Relaxed point defects in BaZnAsF (P4/nmm)

Each is one defect in a periodic cell, named by the atoms that it adds and removes. Nearby atoms may have rearranged, and its site needn't be the most stable one. Unless it was free, the lattice is the bulk crystal's, which may come from another functional.

Ba in place of one As atom (As11Ba13F12Zn12, charge -2, atomic moments summing to 0.4 μB), loosely relaxed in r2SCAN:
48
Lattice="-4.2332 8.4665 0 0 -4.2332 -9.5652 -8.4665 -8.4665 0" pbc="T T T"
F -1.046 -3.168 -9.561
Ba -7.42 -7.423 -8.005
Ba -3.175 -3.146 -7.986
Ba -7.386 1.056 -8.029
Ba -11.62 -3.204 -7.938
Ba -7.422 -3.182 -7.921
Ba -3.15 1.08 -7.767
As -9.515 -5.297 -6.289
As -5.295 -5.265 -6.29
As -9.532 -1.062 -6.347
As -5.283 -1.087 -6.268
As -1.056 -1.073 -6.298
As -5.293 3.173 -6.339
Zn -5.353 -7.445 -4.967
Zn -9.483 -7.424 -4.914
Zn -3.133 -5.223 -4.912
Zn -7.476 -1.116 -4.906
Zn -5.269 1.092 -4.916
Zn -7.445 -5.215 -4.827
Zn -5.285 -3.185 -4.75
Zn -3.115 -1.174 -4.816
Zn -9.811 -3.152 -4.523
Zn -11.638 -1.356 -4.476
Zn -3.164 3.476 -4.477
Zn -5 5.276 -4.51
As -7.423 1.063 -3.5
As -7.362 -7.381 -3.429
As -7.429 -3.125 -3.365
As -3.195 1.021 -3.447
As -3.157 -3.233 -3.346
Ba -9.289 -5.487 -1.751
Ba -3.168 5.288 -1.756
Ba -5.294 -5.241 -1.664
Ba -5.291 -1.098 -1.695
Ba -1.285 -0.871 -1.735
Ba -9.317 -0.807 -1.71
Ba -5.487 2.915 -1.731
F -9.543 -3.17 -0.167
F -5.276 5.275 -0.19
F -5.283 -3.152 -0.052
F -11.627 -1.084 -0.14
F -3.186 3.202 -0.136
F -7.371 -5.323 -0.03
F -7.366 -1.043 -0.033
F -3.235 -1.046 -0.041
F -5.312 1.007 -0.005
F -9.49 1.121 -0.01
F -7.431 3.135 -0.038

Zn in place of one F atom (As12Ba12F11Zn13, charge +1), loosely relaxed in r2SCAN:
48
Lattice="-4.2332 8.4665 0 0 -4.2332 -9.5652 -8.4665 -8.4665 0" pbc="T T T"
F -5.286 -7.332 -9.564
F -9.498 -7.482 -9.549
F -0.991 -3.182 -9.495
F -5.312 -3.147 -9.542
Ba -7.487 -3.177 -8.062
Ba -7.393 -7.427 -7.992
Ba -3.191 -3.168 -7.988
Ba -7.415 1.064 -7.996
Ba -3.169 1.073 -8.013
Ba -11.805 -3.158 -7.625
As -9.515 -5.311 -6.262
As -5.298 -5.299 -6.271
As -5.302 -1.041 -6.279
As -9.546 -1.055 -6.234
As -1.079 -1.002 -6.186
As -5.322 3.134 -6.214
Zn -5.254 -3.151 -4.854
Zn -7.392 -5.302 -4.845
Zn -3.189 -5.303 -4.796
Zn -9.51 -3.211 -4.806
Zn -1.076 -3.173 -4.757
Zn -7.405 -1.041 -4.836
Zn -3.206 -1 -4.79
Zn -9.497 1.057 -4.759
Zn -3.18 3.127 -4.782
Zn -9.54 -7.379 -4.719
Zn -11.64 -1.046 -4.74
Zn -5.324 1.04 -4.73
As -7.361 -3.197 -3.405
As -3.146 -3.126 -3.362
As -7.373 -7.391 -3.273
As -11.64 -3.206 -3.347
As -7.429 1.056 -3.286
As -3.179 1.073 -3.283
Ba -5.172 -5.005 -1.734
Ba -9.388 -1.37 -1.739
Ba -9.524 -5.34 -1.552
Ba -1.065 -1.068 -1.557
Ba -5.284 -0.997 -1.569
Ba -5.293 3.183 -1.566
Zn -10.652 1.038 -0.761
F -7.384 -5.337 -0.007
F -11.631 -1.067 -0.043
F -7.441 -1.067 -0.029
F -3.176 -1.042 0.001
F -7.461 3.17 -0.024
F -3.177 3.159 -0.002
F -5.296 5.295 0.001

Zn in place of one As atom (As11Ba12F12Zn13, charge +1), relaxed in r2SCAN:
48
Lattice="-4.2332 8.4665 0 0 -4.2332 -9.5652 -8.4665 -8.4665 0" pbc="T T T"
F -7.438 -9.531 -9.544
F -5.319 -7.397 -9.545
F -7.426 -5.292 -9.522
F -9.526 -3.18 -9.526
F -5.289 -3.177 -9.532
Ba -7.391 1.063 -8.055
Ba -7.427 -7.403 -7.985
Ba -11.654 -3.197 -7.989
Ba -7.409 -3.171 -7.959
Ba -3.149 -3.163 -8.024
Ba -3.165 1.036 -7.995
As -5.333 -5.279 -6.273
As -5.225 -1.075 -6.269
As -9.422 -0.974 -6.346
As -5.395 3.095 -6.335
As -9.657 -5.199 -6.039
As -0.921 -1.169 -6.035
Zn -5.249 -7.354 -4.798
Zn -7.406 -5.253 -4.762
Zn -3.241 -5.319 -4.813
Zn -5.285 -3.18 -4.773
Zn -7.348 -1.028 -4.834
Zn -11.404 -0.877 -4.842
Zn -5.332 0.997 -4.792
Zn -3.397 2.987 -4.838
Zn -9.517 -7.414 -4.683
Zn -9.413 -2.915 -4.663
Zn -3.165 -1.111 -4.749
Zn -5.416 5.036 -4.66
Zn -11.648 -3.174 -3.736
As -7.365 -7.398 -3.284
As -7.349 -3.15 -3.302
As -3.235 -3.209 -3.279
As -3.207 1.043 -3.282
As -7.409 1.053 -3.312
Ba -9.49 -5.284 -1.623
Ba -5.303 -1.061 -1.551
Ba -1.068 -1.064 -1.62
Ba -9.483 -1.027 -1.565
Ba -5.324 3.128 -1.57
Ba -5.297 -5.294 -1.534
F -1.037 1.068 -0.051
F -3.139 3.204 -0.058
F -5.231 5.29 -0.064
F -9.543 -3.177 -0.016
F -11.646 -1.109 -0.043
F -3.158 -1.047 -0.039
F -7.405 3.146 0.001

Zn in place of one As atom (As11Ba12F12Zn13, charge +2, atomic moments summing to 0.5 μB), loosely relaxed in r2SCAN:
48
Lattice="-4.2332 8.4665 0 0 -4.2332 -9.5652 -8.4665 -8.4665 0" pbc="T T T"
F -5.293 -3.165 -9.55
F -7.426 -9.537 -9.542
F -5.304 -7.405 -9.531
F -7.426 -5.293 -9.528
F -9.52 -3.185 -9.536
F -7.407 -1.071 -9.547
Ba -7.423 -7.404 -8.012
Ba -11.647 -3.198 -8.008
Ba -7.402 -3.173 -7.986
Ba -3.169 -3.156 -8.04
Ba -3.17 1.036 -8.017
Ba -7.391 1.064 -8.039
As -5.304 -5.292 -6.264
As -5.269 -1.061 -6.26
As -9.47 -1.027 -6.281
As -5.336 3.145 -6.275
As -9.602 -5.245 -6.097
As -0.975 -1.123 -6.099
Zn -7.261 -9.3 -4.865
Zn -3.301 2.929 -4.861
Zn -7.371 -5.277 -4.776
Zn -3.231 -5.315 -4.784
Zn -1.262 -3.298 -4.766
Zn -5.291 -3.18 -4.78
Zn -9.322 -3.051 -4.768
Zn -3.209 -1.081 -4.771
Zn -7.352 -1.032 -4.78
Zn -5.334 1.009 -4.763
Zn -9.474 1.104 -4.772
Zn -9.514 -7.418 -4.662
Zn -11.639 -3.184 -3.792
As -7.369 -7.414 -3.272
As -7.365 -3.175 -3.289
As -3.219 -3.183 -3.28
As -7.407 1.06 -3.288
As -3.2 1.053 -3.265
Ba -9.49 -5.289 -1.581
Ba -1.074 -1.06 -1.581
Ba -9.483 -1.039 -1.557
Ba -5.329 3.151 -1.561
Ba -5.29 -5.291 -1.519
Ba -5.305 -1.068 -1.529
F -3.155 3.204 -0.059
F -9.545 -3.175 -0.02
F -11.644 -1.105 -0.043
F -3.163 -1.052 -0.009
F -1.044 1.065 -0.029
F -5.247 5.296 -0.045

One Zn vacancy (As24Ba24F24Zn23, charge -2), relaxed in r2SCAN:
95
Lattice="-4.2332 -12.6997 0 -8.4665 4.2332 9.5652 -8.4665 -4.2332 -9.5652" pbc="T T T"
Ba -11.633 -11.631 -7.998
Ba -11.614 -15.875 -7.946
As -13.757 -13.761 -6.251
As -9.525 -13.664 -6.298
As -9.523 -9.454 -6.264
As -9.521 -5.256 -6.249
Zn -9.517 -11.621 -4.855
Zn -11.501 -13.895 -4.796
Zn -15.865 -13.771 -4.804
Zn -13.716 -11.675 -4.797
Zn -11.626 -9.517 -4.793
Zn -7.405 -9.525 -4.782
Zn -13.756 -7.405 -4.783
Zn -9.49 -7.348 -4.791
Zn -11.632 -5.277 -4.801
Zn -7.266 -5.146 -4.792
Zn -9.527 -3.172 -4.73
As -7.416 -11.651 -3.335
As -15.875 -11.642 -3.331
As -11.632 -11.635 -3.34
As -15.878 -7.41 -3.328
As -11.642 -7.399 -3.319
As -7.397 -7.4 -3.337
As -11.688 -3.173 -3.307
As -7.489 -3.169 -3.282
Ba -18.002 -9.523 -1.584
Ba -13.767 -9.543 -1.588
Ba -9.519 -9.534 -1.605
Ba -5.291 -9.525 -1.597
Ba -13.764 -5.31 -1.584
Ba -9.526 -5.287 -1.594
Ba -5.289 -5.265 -1.642
Ba -13.761 -1.057 -1.569
Ba -9.537 -1.069 -1.59
Ba -5.293 -1.084 -1.645
F -9.52 -11.652 -0.018
F -17.989 -11.635 0.002
F -13.772 -11.644 0.011
F -5.276 -11.633 0.007
F -15.883 -9.54 -0.011
F -11.641 -9.539 -0.024
F -7.408 -9.529 -0.015
F -17.994 -7.394 -0.028
F -13.757 -7.43 -0.008
F -9.516 -7.417 -0.003
F -5.288 -7.396 -0.027
F -15.877 -5.297 -0.012
F -11.648 -5.309 -0.009
F -7.403 -5.295 -0.019
F -3.179 -5.282 -0.023
F -17.976 -3.163 0.009
F -13.753 -3.195 -0.016
F -9.536 -3.178 0.015
F -5.29 -3.17 -0.01
F -15.873 -1.059 -0.001
F -11.649 -1.066 0.003
F -7.406 -1.066 -0.026
F -3.183 -1.056 -0.026
Ba -11.642 -11.656 1.561
Ba -15.9 -11.649 1.623
Ba -7.398 -11.646 1.563
Ba -15.888 -7.416 1.577
Ba -11.639 -7.429 1.568
Ba -7.392 -7.409 1.562
Ba -15.859 -3.177 1.588
Ba -11.652 -3.188 1.591
Ba -7.407 -3.176 1.562
Ba -3.168 -3.163 1.561
As -13.757 -9.57 3.316
As -9.523 -9.534 3.297
As -13.756 -5.372 3.301
As -9.522 -5.307 3.304
As -5.287 -5.285 3.305
As -13.755 -1.154 3.273
As -9.525 -1.065 3.316
As -5.29 -1.062 3.301
Zn -13.76 -3.2 4.714
Zn -16.013 -9.667 4.772
Zn -11.651 -9.55 4.764
Zn -13.793 -7.475 4.773
Zn -9.528 -7.421 4.786
Zn -11.651 -5.303 4.776
Zn -7.406 -5.291 4.765
Zn -9.557 -3.15 4.768
Zn -7.415 -1.046 4.761
Zn -11.78 -0.918 4.773
Zn -9.518 1.043 4.836
Zn -5.293 1.053 4.793
As -11.643 -7.425 6.243
As -11.649 -3.183 6.222
As -11.561 1.059 6.279
As -7.365 1.054 6.26
Ba -9.527 -1.041 7.962
Ba -9.521 3.174 7.974
F -11.646 -5.299 9.558
